Relaxed surfaces of La2YO3 (P-3m1)

Miller indices refer to the conventional cell with roughly a = 3.5 Å, c = 8.8 Å. A slab's termination, or an adsorbate's site, needn't be the most stable one. Unless it was free, the lattice is the bulk crystal's, which may come from another functional.

A (10-12) slab (6 La, 9 O and 3 Y atoms), relaxed in RPBE:
18
Lattice="3.5594 0 0 0 10.946 0 0 0 21.082" pbc="T T F"
O 0 3.658 7.823
O 0 10.782 7.9
La 1.78 5.512 8.025
La 1.78 1.879 8.084
Y 1.78 9.25 8.116
O 0 7.674 8.216
O 1.78 9.033 10.391
O 1.78 2.001 10.541
La 0 3.867 10.51
Y 0 7.474 10.541
La 0 0.135 10.572
O 1.78 5.914 10.691
O 0 7.274 12.866
La 1.78 2.122 12.998
Y 1.78 5.698 12.966
La 1.78 9.435 13.057
O 0 4.165 13.182
O 0 0.343 13.259

A (10-12) slab with O added as an adsorbate (12 La, 19 O and 6 Y atoms), relaxed in RPBE with the first 22 atoms held:
37
Lattice="7.1188 0 0 0 10.946 0 0 0 21.082" pbc="T T F"
O 0 3.658 6.573
O 3.559 3.658 6.573
O 0 10.782 6.65
O 3.559 10.782 6.65
La 1.78 1.879 6.834
La 5.339 1.879 6.834
La 1.78 5.512 6.775
La 5.339 5.512 6.775
Y 1.78 9.25 6.866
Y 5.339 9.25 6.866
O 0 7.674 6.966
O 3.559 7.674 6.966
O 1.78 9.033 9.141
O 5.339 9.033 9.141
La 0 0.135 9.322
La 3.559 0.135 9.322
O 1.78 2.001 9.291
O 5.339 2.001 9.291
La 0 3.867 9.26
La 3.559 3.867 9.26
Y 0 7.474 9.291
Y 3.559 7.474 9.291
O 1.771 5.917 9.423
O 5.348 5.917 9.424
O 3.557 7.138 11.55
La 1.774 2.164 11.727
La 5.344 2.163 11.727
Y 1.781 5.666 11.678
Y 5.335 5.666 11.679
O 7.117 7.276 11.662
O 3.558 0.543 11.872
O 0.002 0.338 11.983
O 3.559 4.142 11.957
O 7.118 4.163 11.952
La 5.232 9.427 12.15
La 1.903 9.429 12.156
O 3.571 9.228 13.525

A (10-12) slab with O added as an adsorbate (12 La, 19 O and 6 Y atoms), relaxed in RPBE with the first 22 atoms held:
37
Lattice="7.1188 0 0 0 10.946 0 0 0 21.082" pbc="T T F"
O 0 3.658 6.573
O 3.559 3.658 6.573
O 0 10.782 6.65
O 3.559 10.782 6.65
La 1.78 1.879 6.834
La 5.339 1.879 6.834
La 1.78 5.512 6.775
La 5.339 5.512 6.775
Y 1.78 9.25 6.866
Y 5.339 9.25 6.866
O 0 7.674 6.966
O 3.559 7.674 6.966
O 1.78 9.033 9.141
O 5.339 9.033 9.141
La 0 0.135 9.322
La 3.559 0.135 9.322
O 1.78 2.001 9.291
O 5.339 2.001 9.291
La 0 3.867 9.26
La 3.559 3.867 9.26
Y 0 7.474 9.291
Y 3.559 7.474 9.291
O 1.78 5.882 9.381
O 5.339 5.928 9.524
O 0.216 7.322 11.519
O 3.343 7.322 11.519
La 1.78 2.079 11.736
Y 1.779 5.662 11.65
La 5.339 2.131 11.758
La 1.78 9.395 11.759
O 3.615 4.207 11.94
O 7.063 4.206 11.94
O 0.007 0.294 12.021
O 3.553 0.296 12.022
Y 5.339 5.898 12.009
La 5.34 9.251 12.12
O 5.339 7.539 13.409

A (10-12) slab (12 La, 18 O and 6 Y atoms), relaxed in RPBE with the first 22 atoms held:
36
Lattice="7.1188 0 0 0 10.946 0 0 0 21.082" pbc="T T F"
O 0 3.658 6.573
O 3.559 3.658 6.573
O 0 10.782 6.65
O 3.559 10.782 6.65
La 1.78 1.879 6.834
La 5.339 1.879 6.834
La 1.78 5.512 6.775
La 5.339 5.512 6.775
Y 1.78 9.25 6.866
Y 5.339 9.25 6.866
O 0 7.674 6.966
O 3.559 7.674 6.966
O 1.78 9.033 9.141
O 5.339 9.033 9.141
La 0 0.135 9.322
La 3.559 0.135 9.322
O 1.78 2.001 9.291
O 5.339 2.001 9.291
La 0 3.867 9.26
La 3.559 3.867 9.26
Y 0 7.474 9.291
Y 3.559 7.474 9.291
O 1.78 5.912 9.435
O 5.339 5.912 9.435
O 0 7.274 11.609
O 3.559 7.275 11.609
La 1.78 2.12 11.744
La 5.339 2.12 11.744
Y 1.78 5.692 11.713
Y 5.339 5.692 11.713
La 1.78 9.436 11.82
La 5.339 9.436 11.82
O 0 4.177 11.931
O 3.559 4.177 11.931
O 0 0.342 12.017
O 3.559 0.342 12.017

A (10-12) slab with Cl added as an adsorbate (1 Cl, 12 La, 18 O and 6 Y atoms), relaxed in RPBE with the first 22 atoms held:
37
Lattice="7.1188 0 0 0 10.946 0 0 0 21.082" pbc="T T F"
O 0 3.658 6.573
O 3.559 3.658 6.573
O 0 10.782 6.65
O 3.559 10.782 6.65
La 1.78 1.879 6.834
La 5.339 1.879 6.834
La 1.78 5.512 6.775
La 5.339 5.512 6.775
Y 1.78 9.25 6.866
Y 5.339 9.25 6.866
O 0 7.674 6.966
O 3.559 7.674 6.966
O 1.78 9.033 9.141
O 5.339 9.033 9.141
La 0 0.135 9.322
La 3.559 0.135 9.322
O 1.78 2.001 9.291
O 5.339 2.001 9.291
La 0 3.867 9.26
La 3.559 3.867 9.26
Y 0 7.474 9.291
Y 3.559 7.474 9.291
O 5.339 5.901 9.412
O 1.78 5.914 9.51
O 3.657 7.292 11.572
O 7.021 7.292 11.572
La 1.78 2.118 11.737
La 5.339 2.102 11.731
Y 5.339 5.679 11.672
La 5.339 9.397 11.769
O 0.032 4.182 11.926
O 3.528 4.182 11.926
Y 1.78 5.775 11.867
La 1.78 9.383 11.861
O 0.007 0.317 12.014
O 3.552 0.317 12.014
Cl 1.78 7.31 14.188

A (10-12) slab with Cl added as an adsorbate (1 Cl, 12 La, 18 O and 6 Y atoms), relaxed in RPBE with the first 22 atoms held:
37
Lattice="7.1188 0 0 0 10.946 0 0 0 21.082" pbc="T T F"
O 0 3.658 6.573
O 3.559 3.658 6.573
O 0 10.782 6.65
O 3.559 10.782 6.65
La 1.78 1.879 6.834
La 5.339 1.879 6.834
La 1.78 5.512 6.775
La 5.339 5.512 6.775
Y 1.78 9.25 6.866
Y 5.339 9.25 6.866
O 0 7.674 6.966
O 3.559 7.674 6.966
O 1.78 9.033 9.141
O 5.339 9.033 9.141
La 0 0.135 9.322
La 3.559 0.135 9.322
O 1.78 2.001 9.291
O 5.339 2.001 9.291
La 0 3.867 9.26
La 3.559 3.867 9.26
Y 0 7.474 9.291
Y 3.559 7.474 9.291
O 1.785 5.911 9.431
O 5.334 5.911 9.431
O 0 7.227 11.578
La 1.783 2.122 11.734
La 5.336 2.122 11.734
Y 1.779 5.674 11.686
Y 5.34 5.674 11.686
O 3.559 7.268 11.672
O 0 0.397 11.913
O 0 4.151 11.946
La 1.734 9.421 11.889
La 5.385 9.421 11.889
O 3.559 0.296 11.992
O 3.559 4.155 11.951
Cl 0 9.071 14.312

A (10-12) slab with N added as an adsorbate (12 La, 1 N, 18 O and 6 Y atoms), relaxed in RPBE with the first 22 atoms held:
37
Lattice="7.1188 0 0 0 10.946 0 0 0 21.082" pbc="T T F"
O 0 3.658 6.573
O 3.559 3.658 6.573
O 0 10.782 6.65
O 3.559 10.782 6.65
La 1.78 1.879 6.834
La 5.339 1.879 6.834
La 1.78 5.512 6.775
La 5.339 5.512 6.775
Y 1.78 9.25 6.866
Y 5.339 9.25 6.866
O 0 7.674 6.966
O 3.559 7.674 6.966
O 1.78 9.033 9.141
O 5.339 9.033 9.141
La 0 0.135 9.322
La 3.559 0.135 9.322
O 1.78 2.001 9.291
O 5.339 2.001 9.291
La 0 3.867 9.26
La 3.559 3.867 9.26
Y 0 7.474 9.291
Y 3.559 7.474 9.291
O 1.789 5.919 9.483
O 5.331 5.918 9.482
O 7.118 7.219 11.568
O 3.564 7.299 11.625
Y 1.744 5.838 11.748
Y 5.373 5.832 11.746
O 1.822 10.781 11.838
O 5.335 10.783 11.823
O 0.006 4.329 11.87
O 3.559 4.323 11.873
La 1.705 2.282 12.026
La 5.431 2.276 12.026
La 3.578 9.454 12.415
N 0.011 1.532 13.416
La 0.017 10.378 13.386

A (10-12) slab with N added as an adsorbate (12 La, 1 N, 18 O and 6 Y atoms), relaxed in RPBE with the first 22 atoms held:
37
Lattice="7.1188 0 0 0 10.946 0 0 0 21.082" pbc="T T F"
O 0 3.658 6.573
O 3.559 3.658 6.573
O 0 10.782 6.65
O 3.559 10.782 6.65
La 1.78 1.879 6.834
La 5.339 1.879 6.834
La 1.78 5.512 6.775
La 5.339 5.512 6.775
Y 1.78 9.25 6.866
Y 5.339 9.25 6.866
O 0 7.674 6.966
O 3.559 7.674 6.966
O 1.78 9.033 9.141
O 5.339 9.033 9.141
La 0 0.135 9.322
La 3.559 0.135 9.322
O 1.78 2.001 9.291
O 5.339 2.001 9.291
La 0 3.867 9.26
La 3.559 3.867 9.26
Y 0 7.474 9.291
Y 3.559 7.474 9.291
O 1.794 5.922 9.427
O 5.325 5.922 9.427
O 0 7.13 11.536
La 1.788 2.182 11.739
La 5.331 2.182 11.739
Y 1.777 5.68 11.686
Y 5.341 5.68 11.686
O 3.559 7.23 11.684
O 0 0.538 11.819
O 3.559 4.158 11.947
O 3.559 0.472 12.024
O 0 4.15 11.954
La 1.645 9.419 12.366
La 5.473 9.419 12.366
N 0 9.23 13.664

A (10-12) slab with N added as an adsorbate (12 La, 1 N, 18 O and 6 Y atoms), relaxed in RPBE with the first 22 atoms held:
37
Lattice="7.1188 0 0 0 10.946 0 0 0 21.082" pbc="T T F"
O 0 3.658 6.573
O 3.559 3.658 6.573
O 0 10.782 6.65
O 3.559 10.782 6.65
La 1.78 1.879 6.834
La 5.339 1.879 6.834
La 1.78 5.512 6.775
La 5.339 5.512 6.775
Y 1.78 9.25 6.866
Y 5.339 9.25 6.866
O 0 7.674 6.966
O 3.559 7.674 6.966
O 1.78 9.033 9.141
O 5.339 9.033 9.141
La 0 0.135 9.322
La 3.559 0.135 9.322
O 1.78 2.001 9.291
O 5.339 2.001 9.291
La 0 3.867 9.26
La 3.559 3.867 9.26
Y 0 7.474 9.291
Y 3.559 7.474 9.291
O 5.339 5.891 9.409
O 1.78 5.955 9.502
O 3.702 7.235 11.527
O 6.977 7.235 11.527
La 5.339 2.085 11.745
Y 5.339 5.626 11.714
La 1.78 2.195 11.784
O 0.047 4.208 11.928
O 3.513 4.208 11.928
O 0.024 0.492 12.036
O 3.536 0.491 12.036
Y 1.78 6.08 12.063
La 0.048 9.107 12.904
La 3.512 9.106 12.904
N 1.78 7.891 13.501

A (10-12) slab with H added as an adsorbate (1 H, 12 La, 18 O and 6 Y atoms), relaxed in RPBE with the first 22 atoms held:
37
Lattice="7.1188 0 0 0 10.946 0 0 0 21.082" pbc="T T F"
O 0 3.658 6.573
O 3.559 3.658 6.573
O 0 10.782 6.65
O 3.559 10.782 6.65
La 1.78 1.879 6.834
La 5.339 1.879 6.834
La 1.78 5.512 6.775
La 5.339 5.512 6.775
Y 1.78 9.25 6.866
Y 5.339 9.25 6.866
O 0 7.674 6.966
O 3.559 7.674 6.966
O 1.78 9.033 9.141
O 5.339 9.033 9.141
La 0 0.135 9.322
La 3.559 0.135 9.322
O 1.78 2.001 9.291
O 5.339 2.001 9.291
La 0 3.867 9.26
La 3.559 3.867 9.26
Y 0 7.474 9.291
Y 3.559 7.474 9.291
O 1.782 5.913 9.431
O 5.336 5.913 9.431
O 0 7.228 11.583
La 1.785 2.133 11.733
La 5.335 2.134 11.734
Y 1.781 5.677 11.686
Y 5.338 5.677 11.686
O 3.559 7.263 11.656
O 0 0.421 11.938
O 0 4.154 11.946
La 1.696 9.435 11.916
La 5.423 9.435 11.916
O 3.56 0.307 11.993
O 3.559 4.157 11.953
H 0 9.167 13.605

A (10-12) slab with H added as an adsorbate (1 H, 12 La, 18 O and 6 Y atoms), relaxed in RPBE with the first 22 atoms held:
37
Lattice="7.1188 0 0 0 10.946 0 0 0 21.082" pbc="T T F"
O 0 3.658 6.573
O 3.559 3.658 6.573
O 0 10.782 6.65
O 3.559 10.782 6.65
La 1.78 1.879 6.834
La 5.339 1.879 6.834
La 1.78 5.512 6.775
La 5.339 5.512 6.775
Y 1.78 9.25 6.866
Y 5.339 9.25 6.866
O 0 7.674 6.966
O 3.559 7.674 6.966
O 1.78 9.033 9.141
O 5.339 9.033 9.141
La 0 0.135 9.322
La 3.559 0.135 9.322
O 1.78 2.001 9.291
O 5.339 2.001 9.291
La 0 3.867 9.26
La 3.559 3.867 9.26
Y 0 7.474 9.291
Y 3.559 7.474 9.291
O 5.339 5.899 9.399
O 1.78 5.919 9.507
O 3.682 7.29 11.563
O 6.996 7.29 11.563
La 1.78 2.113 11.743
La 5.339 2.101 11.73
Y 5.339 5.671 11.66
La 5.339 9.401 11.768
O 0.037 4.19 11.938
O 3.523 4.19 11.938
Y 1.78 5.816 11.876
La 1.78 9.341 11.876
O 0.004 0.314 12.016
O 3.555 0.314 12.016
H 1.78 7.36 13.487

A (10-12) slab with OH added as an adsorbate (1 H, 12 La, 19 O and 6 Y atoms), relaxed in RPBE with the first 22 atoms held:
38
Lattice="7.1188 0 0 0 10.946 0 0 0 21.082" pbc="T T F"
O 0 3.658 6.573
O 3.559 3.658 6.573
O 0 10.782 6.65
O 3.559 10.782 6.65
La 1.78 1.879 6.834
La 5.339 1.879 6.834
La 1.78 5.512 6.775
La 5.339 5.512 6.775
Y 1.78 9.25 6.866
Y 5.339 9.25 6.866
O 0 7.674 6.966
O 3.559 7.674 6.966
O 1.78 9.033 9.141
O 5.339 9.033 9.141
La 0 0.135 9.322
La 3.559 0.135 9.322
O 1.78 2.001 9.291
O 5.339 2.001 9.291
La 0 3.867 9.26
La 3.559 3.867 9.26
Y 0 7.474 9.291
Y 3.559 7.474 9.291
O 1.779 5.897 9.399
O 5.339 5.918 9.512
O 0.126 7.3 11.555
O 3.416 7.296 11.558
La 1.78 2.094 11.734
La 5.338 2.118 11.744
Y 1.777 5.673 11.664
La 1.781 9.402 11.778
O 3.61 4.2 11.937
O 7.069 4.193 11.928
Y 5.347 5.826 11.911
La 5.35 9.348 11.907
O 3.574 0.316 12.015
O 7.105 0.317 12.025
O 5.42 7.361 13.629
H 4.67 7.371 14.247

A (10-12) slab with OH added as an adsorbate (1 H, 12 La, 19 O and 6 Y atoms), relaxed in RPBE with the first 22 atoms held:
38
Lattice="7.1188 0 0 0 10.946 0 0 0 21.082" pbc="T T F"
O 0 3.658 6.573
O 3.559 3.658 6.573
O 0 10.782 6.65
O 3.559 10.782 6.65
La 1.78 1.879 6.834
La 5.339 1.879 6.834
La 1.78 5.512 6.775
La 5.339 5.512 6.775
Y 1.78 9.25 6.866
Y 5.339 9.25 6.866
O 0 7.674 6.966
O 3.559 7.674 6.966
O 1.78 9.033 9.141
O 5.339 9.033 9.141
La 0 0.135 9.322
La 3.559 0.135 9.322
O 1.78 2.001 9.291
O 5.339 2.001 9.291
La 0 3.867 9.26
La 3.559 3.867 9.26
Y 0 7.474 9.291
Y 3.559 7.474 9.291
O 1.779 5.912 9.422
O 5.339 5.901 9.426
O 3.62 7.298 11.602
O 7.055 7.3 11.6
La 1.779 2.097 11.738
La 5.339 2.12 11.731
Y 5.339 5.692 11.682
La 1.781 9.424 11.795
La 5.341 9.421 11.789
O 3.573 4.147 11.874
O 7.104 4.146 11.872
O 0.003 0.331 12.017
O 3.555 0.33 12.017
Y 1.78 5.738 12.006
O 1.77 6.146 14.043
H 1.748 6.282 14.995

A (10-12) slab with OH added as an adsorbate (1 H, 12 La, 19 O and 6 Y atoms), relaxed in RPBE with the first 22 atoms held:
38
Lattice="7.1188 0 0 0 10.946 0 0 0 21.082" pbc="T T F"
O 0 3.658 6.573
O 3.559 3.658 6.573
O 0 10.782 6.65
O 3.559 10.782 6.65
La 1.78 1.879 6.834
La 5.339 1.879 6.834
La 1.78 5.512 6.775
La 5.339 5.512 6.775
Y 1.78 9.25 6.866
Y 5.339 9.25 6.866
O 0 7.674 6.966
O 3.559 7.674 6.966
O 1.78 9.033 9.141
O 5.339 9.033 9.141
La 0 0.135 9.322
La 3.559 0.135 9.322
O 1.78 2.001 9.291
O 5.339 2.001 9.291
La 0 3.867 9.26
La 3.559 3.867 9.26
Y 0 7.474 9.291
Y 3.559 7.474 9.291
O 1.776 5.912 9.433
O 5.343 5.912 9.434
O 3.559 7.207 11.58
O 0 7.283 11.643
La 1.778 2.133 11.733
La 5.34 2.133 11.733
Y 1.778 5.671 11.697
Y 5.34 5.671 11.697
O 3.559 0.442 11.917
O 3.559 4.146 11.937
O 0 4.158 11.941
O 0 0.281 11.989
La 1.845 9.441 11.957
La 5.275 9.441 11.957
O 3.561 9.266 13.742
H 3.561 8.452 14.272

A (10-12) slab (10 La, 15 O and 5 Y atoms), relaxed in r2SCAN:
30
Lattice="3.5122 0 0 0 10.8365 0 0 0 26.0643" pbc="T T F"
O 0 3.661 7.87
O 0 10.67 7.879
La 1.756 1.868 8.042
La 1.756 5.486 8.052
Y 1.756 9.173 8.083
O 0 7.61 8.252
O 1.756 8.959 10.351
La 0 0.164 10.504
O 1.756 1.999 10.47
La 0 3.843 10.509
Y 0 7.399 10.512
O 1.756 5.885 10.686
O 0 7.253 12.871
O 0 0.296 13.032
La 1.756 2.123 13.01
Y 1.756 5.714 13.032
La 1.756 9.306 13.055
O 0 4.176 13.193
O 1.756 5.543 15.378
La 0 0.428 15.561
Y 0 4.03 15.553
La 0 7.586 15.556
O 1.756 9.429 15.594
O 1.756 2.469 15.713
O 0 3.818 17.812
Y 1.756 2.256 17.981
La 1.756 5.943 18.012
La 1.756 9.56 18.022
O 0 0.759 18.186
O 0 7.767 18.195

A (10-12) slab with La2 beyond the crystal's formula (18 La, 24 O and 8 Y atoms), relaxed in r2SCAN:
50
Lattice="3.5122 0 0 0 21.673 0 0 0 26.0643" pbc="T T F"
O 0 14.763 7.707
O 0 21.464 7.828
La 1.756 13.065 7.931
La 1.756 1.711 7.996
La 1.756 16.489 7.997
Y 1.756 20.02 8.086
O 0 18.453 8.277
O 1.756 12.723 10.268
O 1.756 2.081 10.417
La 0 14.685 10.425
O 1.756 19.833 10.352
La 0 0.226 10.497
La 0 3.883 10.543
La 0 10.869 10.519
Y 0 18.296 10.54
O 1.756 8.931 10.589
O 1.756 16.769 10.617
Y 0 7.451 10.701
O 1.756 5.941 10.82
O 0 7.275 12.931
La 1.756 12.925 12.884
O 0 18.091 12.872
O 0 0.296 13.032
La 1.756 2.135 13.007
O 0 11.132 13.032
Y 1.756 16.572 12.963
Y 1.756 5.693 13.101
O 0 14.99 13.133
La 1.756 20.13 13.057
O 0 4.174 13.192
La 1.756 9.339 13.18
O 1.756 16.324 15.244
O 1.756 5.496 15.447
Y 0 14.813 15.363
Y 0 3.968 15.524
La 0 11.396 15.545
O 1.756 13.334 15.475
La 0 18.382 15.522
La 0 0.366 15.567
La 0 7.579 15.639
O 1.756 20.184 15.648
O 1.756 2.432 15.712
O 1.756 9.542 15.796
O 0 3.812 17.787
Y 1.756 2.245 17.979
La 1.756 5.776 18.067
La 1.756 9.2 18.133
La 1.756 20.554 18.068
O 0 0.801 18.236
O 0 7.502 18.358

A (10-12) slab with La2O2 beyond the crystal's formula (18 La, 26 O and 8 Y atoms), relaxed in r2SCAN:
52
Lattice="3.5122 0 0 0 21.673 0 0 0 26.0643" pbc="T T F"
O 0 14.796 7.735
La 1.756 1.885 7.796
La 1.756 13.09 7.979
La 1.756 16.527 8.04
O 0 3.233 8.116
Y 1.756 20.003 8.058
O 0 21.593 8.136
O 0 18.529 8.298
O 1.756 1.959 10.22
O 1.756 12.74 10.3
O 1.756 19.915 10.315
La 0 3.863 10.469
La 0 10.871 10.517
La 0 14.718 10.461
O 1.756 8.922 10.552
O 1.756 16.801 10.65
Y 0 18.329 10.595
La 0 0.188 10.651
O 1.756 5.913 10.747
Y 0 7.46 10.687
O 0 7.265 12.895
La 1.756 12.931 12.911
O 0 18.069 12.946
O 0 0.296 13.032
La 1.756 2.176 12.979
O 0 11.132 13.032
Y 1.756 16.574 12.988
O 0 4.196 13.119
Y 1.756 5.69 13.077
La 1.756 20.088 13.085
La 1.756 9.334 13.153
O 0 15 13.17
O 1.756 16.352 15.317
La 0 0.404 15.414
O 1.756 5.464 15.414
Y 0 14.805 15.377
Y 0 3.936 15.47
La 0 11.393 15.547
O 1.756 13.343 15.513
La 0 7.547 15.604
La 0 18.402 15.595
O 1.756 2.349 15.749
O 1.756 9.524 15.765
O 1.756 20.306 15.845
O 0 3.736 17.767
O 0 0.672 17.929
O 0 19.032 17.948
Y 1.756 2.261 18.006
La 1.756 5.738 18.025
La 1.756 9.175 18.086
O 0 7.469 18.329
La 1.756 20.38 18.268

A (10-12) slab with La2YO beyond the crystal's formula (20 La, 28 O and 10 Y atoms), relaxed in r2SCAN:
58
Lattice="3.5122 0 0 0 21.673 0 0 0 26.0643" pbc="T T F"
O 0 3.673 7.922
O 0 10.494 7.857
La 1.756 16.518 7.926
O 0 21.616 7.865
La 1.756 12.52 7.971
La 1.756 1.908 8.069
La 1.756 5.465 8.113
Y 1.756 9.061 8.106
Y 1.756 20.124 8.088
O 0 18.588 8.197
O 0 7.509 8.314
O 1.756 19.814 10.347
O 1.756 8.929 10.387
O 1.756 12.82 10.445
La 0 14.65 10.405
Y 0 18.248 10.449
La 0 0.184 10.525
O 1.756 2.015 10.501
La 0 10.992 10.472
La 0 3.849 10.576
Y 0 7.369 10.578
O 1.756 16.721 10.575
O 1.756 5.874 10.77
O 0 18.072 12.799
O 0 7.269 12.918
Y 1.756 16.535 12.941
O 0 0.296 13.032
La 1.756 2.134 13.045
O 0 11.132 13.032
La 1.756 12.954 12.963
La 1.756 20.13 13.019
Y 1.756 5.73 13.123
La 1.756 9.311 13.101
O 0 14.996 13.146
O 0 4.192 13.265
O 1.756 16.391 15.294
La 0 0.408 15.54
O 1.756 5.544 15.489
Y 0 14.896 15.487
La 0 18.416 15.489
Y 0 4.016 15.616
O 1.756 9.445 15.62
La 0 11.273 15.592
O 1.756 20.25 15.563
O 1.756 2.451 15.717
La 0 7.615 15.659
O 1.756 13.336 15.677
O 0 14.756 17.75
O 0 3.677 17.867
Y 1.756 2.141 17.976
Y 1.756 13.204 17.958
La 1.756 16.8 17.952
La 1.756 20.357 17.995
La 1.756 5.747 18.138
La 1.756 9.745 18.093
O 0 18.592 18.142
O 0 0.648 18.2
O 0 11.771 18.207
